Relaxed structures from a DFT study of TiCl4 adsorbed on bare cubic TaN(100), distorted

They can include metastable forms and reference structures, such as a clean host or a free molecule. Learned potentials proposed many of the starting structures, and made any amorphous part.

A slab (Cl4N48Ta48Ti), relaxed in r2SCAN+rVV10 with the first 32 atoms held:
101
Lattice="12.4087 0 0 0 12.4087 0 0 0 26" pbc="T T F"
N 0 0 5
N 3.102 0 5
N 6.204 0 5
N 9.306 0 5
Ta 1.551 1.551 5
Ta 4.653 1.551 5
Ta 7.755 1.551 5
Ta 10.858 1.551 5
N 0 3.102 5
N 3.102 3.102 5
N 6.204 3.102 5
N 9.306 3.102 5
Ta 1.551 4.653 5
Ta 4.653 4.653 5
Ta 7.755 4.653 5
Ta 10.858 4.653 5
N 0 6.204 5
N 3.102 6.204 5
N 6.204 6.204 5
N 9.306 6.204 5
Ta 1.551 7.755 5
Ta 4.653 7.755 5
Ta 7.755 7.755 5
Ta 10.858 7.755 5
N 0 9.306 5
N 3.102 9.306 5
N 6.204 9.306 5
N 9.306 9.306 5
Ta 1.551 10.858 5
Ta 4.653 10.858 5
Ta 7.755 10.858 5
Ta 10.858 10.858 5
Ta 9.163 0 7.112
N 4.585 1.383 7.101
N 10.856 1.371 7.142
N 1.605 1.749 7.104
N 7.775 1.716 7.138
Ta 9.468 3.099 7.106
N 1.595 4.485 7.098
N 10.867 4.822 7.124
N 4.693 4.857 7.064
Ta 9.153 6.204 7.133
N 4.692 7.551 7.064
N 10.867 7.587 7.124
N 1.595 7.923 7.098
Ta 9.468 9.31 7.106
N 1.606 10.66 7.104
N 7.775 10.692 7.138
N 4.585 11.026 7.101
N 10.857 11.037 7.141
Ta 0.149 0 7.165
Ta 2.876 0 7.151
Ta 6.287 0 7.216
Ta 3.311 3.145 7.188
Ta 6.064 3.118 7.219
Ta 12.324 3.097 7.217
N 7.792 4.469 7.157
Ta 0.165 6.204 7.191
Ta 2.953 6.204 7.183
Ta 6.418 6.205 7.17
N 7.793 7.939 7.157
Ta 3.311 9.264 7.187
Ta 6.064 9.291 7.219
Ta 12.324 9.311 7.217
Ta 4.789 1.432 9.224
Ta 7.634 1.423 9.241
Ta 1.448 1.636 9.221
Ta 10.995 1.65 9.234
Ta 10.992 4.543 9.222
Ta 1.424 4.579 9.22
Ta 1.424 7.83 9.22
Ta 10.992 7.866 9.222
Ta 1.447 10.772 9.221
Ta 10.995 10.758 9.234
Ta 4.789 10.977 9.224
Ta 7.635 10.985 9.241
N 9.35 3.077 9.319
Ta 4.619 4.514 9.258
N 3.051 6.205 9.324
N 6.031 6.204 9.335
N 9.425 6.204 9.308
Ta 4.62 7.895 9.258
N 9.351 9.331 9.319
N 3.071 0 9.356
N 9.313 0 9.354
N 3.087 3.017 9.406
Ta 7.747 4.759 9.393
Ta 7.747 7.65 9.393
N 3.088 9.391 9.406
N 12.39 0 9.546
N 6.266 3.071 9.458
N 12.402 6.204 9.538
N 6.266 9.338 9.458
N 0.018 3.093 9.912
N 0.017 9.315 9.914
N 6.202 0 9.977
Ti 6.367 6.204 11.336
Cl 4.604 4.53 11.766
Cl 8.01 4.536 11.836
Cl 4.604 7.879 11.766
Cl 8.01 7.872 11.836

A slab (Cl4N48Ta48Ti), relaxed in rev-vdW-DF2 with the first 32 atoms held:
101
Lattice="12.4534 0 0 0 12.4534 0 0 0 26.0936" pbc="T T F"
N 0 0 5.018
N 3.113 0 5.018
N 6.226 0 5.018
N 9.339 0 5.018
Ta 1.557 1.557 5.018
Ta 4.67 1.557 5.018
Ta 7.783 1.557 5.018
Ta 10.897 1.557 5.018
N 0 3.113 5.018
N 3.113 3.113 5.018
N 6.226 3.113 5.018
N 9.339 3.113 5.018
Ta 1.557 4.67 5.018
Ta 4.67 4.67 5.018
Ta 7.783 4.67 5.018
Ta 10.897 4.67 5.018
N 0 6.226 5.018
N 3.113 6.226 5.018
N 6.226 6.226 5.018
N 9.339 6.226 5.018
Ta 1.557 7.783 5.018
Ta 4.67 7.783 5.018
Ta 7.783 7.783 5.018
Ta 10.897 7.783 5.018
N 0 9.339 5.018
N 3.113 9.339 5.018
N 6.226 9.339 5.018
N 9.339 9.339 5.018
Ta 1.557 10.897 5.018
Ta 4.67 10.897 5.018
Ta 7.783 10.897 5.018
Ta 10.897 10.897 5.018
N 4.633 1.368 7.146
N 1.592 1.72 7.143
N 1.593 4.507 7.143
N 4.633 4.858 7.146
N 4.637 7.618 7.143
N 7.786 7.948 7.149
N 1.53 7.972 7.111
N 1.53 10.708 7.111
N 7.786 10.732 7.149
N 4.637 11.062 7.143
Ta 6.322 0.001 7.245
Ta 9.187 0.008 7.152
N 10.884 1.397 7.162
N 7.775 1.729 7.164
Ta 3.302 3.113 7.176
Ta 6.088 3.113 7.213
Ta 9.47 3.113 7.158
Ta 12.357 3.113 7.249
N 7.775 4.497 7.164
N 10.883 4.83 7.162
Ta 0.126 6.25 7.248
Ta 6.321 6.226 7.244
Ta 9.187 6.218 7.152
Ta 2.92 6.253 7.2
N 10.861 7.606 7.166
Ta 3.251 9.34 7.202
Ta 6.084 9.34 7.225
Ta 9.498 9.34 7.179
Ta 12.27 9.34 7.204
N 10.861 11.074 7.166
Ta 0.126 12.43 7.249
Ta 2.921 12.427 7.2
Ta 4.744 1.522 9.261
Ta 7.671 1.496 9.268
Ta 1.45 1.643 9.264
Ta 10.985 1.664 9.274
Ta 1.45 4.583 9.264
Ta 10.985 4.562 9.274
Ta 4.744 4.705 9.261
Ta 7.671 4.731 9.268
Ta 1.584 7.657 9.318
Ta 7.678 7.698 9.255
Ta 4.78 7.753 9.261
Ta 4.78 10.928 9.261
Ta 1.583 11.022 9.318
Ta 7.678 10.982 9.255
N 9.312 0.027 9.373
N 3.13 0.07 9.434
N 3.143 3.113 9.439
N 9.315 3.113 9.423
N 3.13 6.156 9.434
N 9.311 6.199 9.373
Ta 10.911 7.853 9.409
N 0.139 9.34 9.383
N 3.164 9.34 9.386
N 9.243 9.34 9.371
Ta 10.911 10.827 9.409
N 12.401 0.044 9.505
N 12.401 6.182 9.505
N 6.236 3.113 9.621
N 6.241 9.34 9.605
N 6.198 0.013 9.798
N 6.199 6.213 9.799
N 0.007 3.113 9.882
Ti 12.349 9.34 11.386
Cl 1.63 7.662 11.828
Cl 1.63 11.018 11.828
Cl 10.69 7.675 11.87
Cl 10.69 11.005 11.87

A slab (Cl4N48Ta48Ti), relaxed in vdW-DF2 with the first 32 atoms held:
101
Lattice="12.7711 0 0 0 12.7711 0 0 0 26.7592" pbc="T T F"
N 0 0 5.146
N 3.193 0 5.146
N 6.385 0 5.146
N 9.578 0 5.146
Ta 1.596 1.596 5.146
Ta 4.789 1.596 5.146
Ta 7.981 1.596 5.146
Ta 11.175 1.596 5.146
N 0 3.193 5.146
N 3.193 3.193 5.146
N 6.385 3.193 5.146
N 9.578 3.193 5.146
Ta 1.596 4.789 5.146
Ta 4.789 4.789 5.146
Ta 7.981 4.789 5.146
Ta 11.175 4.789 5.146
N 0 6.385 5.146
N 3.193 6.385 5.146
N 6.385 6.385 5.146
N 9.578 6.385 5.146
Ta 1.596 7.981 5.146
Ta 4.789 7.981 5.146
Ta 7.981 7.981 5.146
Ta 11.175 7.981 5.146
N 0 9.578 5.146
N 3.193 9.578 5.146
N 6.385 9.578 5.146
N 9.578 9.578 5.146
Ta 1.596 11.175 5.146
Ta 4.789 11.175 5.146
Ta 7.981 11.175 5.146
Ta 11.175 11.175 5.146
Ta 9.425 0.007 7.312
N 4.723 1.397 7.328
N 1.681 1.768 7.318
Ta 9.717 3.192 7.325
N 1.681 4.618 7.318
N 4.722 4.988 7.327
Ta 9.425 6.379 7.312
N 4.726 7.821 7.323
N 1.543 8.195 7.27
Ta 9.74 9.578 7.347
N 1.543 10.962 7.271
N 4.726 11.336 7.323
N 11.15 1.433 7.376
N 7.988 1.772 7.379
Ta 3.446 3.192 7.361
Ta 6.232 3.193 7.384
N 7.988 4.613 7.379
N 11.149 4.952 7.376
Ta 0.151 6.395 7.437
Ta 2.967 6.433 7.396
N 11.147 7.791 7.369
N 7.981 8.146 7.351
Ta 3.343 9.579 7.399
Ta 6.218 9.578 7.394
Ta 12.545 9.578 7.443
N 7.981 11.011 7.351
N 11.147 11.365 7.369
Ta 2.967 12.723 7.396
Ta 0.152 12.761 7.437
Ta 6.453 0.006 7.467
Ta 12.698 3.193 7.463
Ta 6.452 6.379 7.467
Ta 4.915 1.478 9.535
Ta 1.448 1.744 9.524
Ta 1.448 4.641 9.524
Ta 4.915 4.908 9.535
Ta 1.638 7.811 9.537
Ta 4.955 7.89 9.531
Ta 7.824 7.86 9.527
N 3.24 9.578 9.548
Ta 1.638 11.345 9.537
Ta 4.955 11.267 9.531
Ta 7.824 11.297 9.527
N 9.505 0.005 9.577
Ta 7.823 1.454 9.553
Ta 11.327 1.747 9.551
N 3.212 3.193 9.586
N 9.62 3.193 9.601
Ta 11.327 4.639 9.551
Ta 7.823 4.931 9.553
N 9.505 6.381 9.577
N 9.451 9.578 9.571
N 12.705 0.03 9.723
N 3.218 0.076 9.657
N 3.219 6.31 9.657
N 12.705 6.355 9.723
Ta 11.158 8.104 9.687
N 0.195 9.578 9.653
Ta 11.159 11.052 9.687
N 6.417 3.193 9.787
N 6.387 9.578 9.799
N 6.37 0.005 10.277
N 0.009 3.192 10.316
N 6.37 6.38 10.277
Ti 12.596 9.578 11.683
Cl 1.641 7.856 12.115
Cl 1.641 11.299 12.115
Cl 10.915 7.867 12.203
Cl 10.915 11.289 12.203
